Monoclinic AgGaSe2O8 from first principles

This crystal was derived from AgInSe2O8 (C2/m; itself a constructed crystal) by replacing In by Ga.

How was it computed?
Our DFT code relaxed the cell in r2SCAN, with our DFT code's soft PAW datasets, plane waves to 500 eV, Gaussian smearing of 0.02 eV. That geometry also served for the hybrid HSE06 (VASP).

Computing times, on virtual CPUs of a shared AMD EPYC server
Method | k-points | One run
r2SCAN (our DFT code) | 5×5×3 | 39 s on 1 CPU
MS2 (VASP) | 5×5×3 | not given
TASK (VASP) | 5×5×3 | not given
r2SCAN0 (our DFT code) | 3×3×2 | 66 s on 1 CPU
HSE06 (VASP) | 3×3×2 | not given
HSE06+BSE (VASP) | 6×6×4 | not given
One run is the wall time to compute the 12-atom cell from scratch, at fixed geometry with those k-points, plus any analysis of its bands, orbitals and charges, which differs between methods. Semilocal runs correct the energies, forces and stresses of HSE06 (VASP) for a coarse k-mesh, and a single run's time leaves them out. The time of a method with +BSE in its name includes its semilocal bands and screening, but not the run whose gap it borrows.

For the thermal conductivity, force constants were fitted to randomly displaced supercells, with k-meshes of their own, for the phonons' Boltzmann equation with three-phonon, four-phonon and isotope scattering. The crystal is perfect, ordered and at its 0 K volume, and conduction and scattering by electrons are left out. With r2SCAN or PBEsol, half of about 90 measured crystals came within a fifth and nine in ten within a factor of 2, not counting the softest and most anharmonic, for which no value is given. Heat that tunnels between modes is added, by Wigner's formula. Where vibrations are sensitive to thermal motion, as here, PBEsol has typically come out a sixth too low. The HSE06 k-mesh is coarse, which can put its gap about 0.05 eV off.

Where are the atoms?
The crystal is monoclinic (C2/m). Its primitive cell in fractional coordinates:
a, b, c = 4.885, 4.885, 7.268 Å; α, β, γ = 87.93°, 87.93°, 67.13°
O 0.236 0.236 0.465
O 0.764 0.764 0.535
O 0.2868 0.2868 0.0834
O 0.7132 0.7132 0.9166
O 0.7628 0.2665 0.6988
O 0.2372 0.7335 0.3012
O 0.7335 0.2372 0.3012
O 0.2665 0.7628 0.6988
Se 0.3648 0.3648 0.2832
Se 0.6352 0.6352 0.7168
Ag 0 0 0
Ga 0 0 0.5

What does the calculation predict?
Property | r2SCAN | HSE06
Band gap (eV) | 1.83 | 3.16
Formation energy (eV/atom) | −0.899 | n/a
Volume per atom (Å³) | 13.31 | n/a
Mean lattice thermal conductivity at 300 K (W/(m K)) | 1.28 | n/a

In r2SCAN the gap is indirect; the valence edge is mainly Ag d and O p. r2SCAN0 typically makes a semiconductor's gap 0.7 eV too wide. The hybrid r2SCAN0 in our DFT code disagrees on the band gap, giving 4.29 eV. PBEsol in our DFT code disagrees on the band gap, giving 0.91 eV. Excitons were added by the Bethe-Salpeter equation (HSE06+BSE, in VASP), on r2SCAN bands moved rigidly to the gap of HSE06. In tests, such excitons' binding energies lay 10 to 90% above those of published calculations. The ions are held still. In a polar crystal their screening weakens the real binding, at times severalfold if it is well under 1 eV. The equation's k-mesh and limited bands can put its refractive index 5% off, or 10% near the absorption edge. HSE06's gap is often 1 to 3 eV too narrow in a wide-gap crystal, and about 1 eV in a thin film, which puts the excitons too low by as much, and an index up to 15% too high. In HSE06+BSE, the lowest direct exciton's binding energy is 0.65 eV and the mean refractive index at 589 nm is 1.90. The binding energy counts from the smallest direct gap, and that exciton is dark or weak.

What is known of its stability?
At 0 K, r2SCAN finds no imaginary vibration at the zone centre.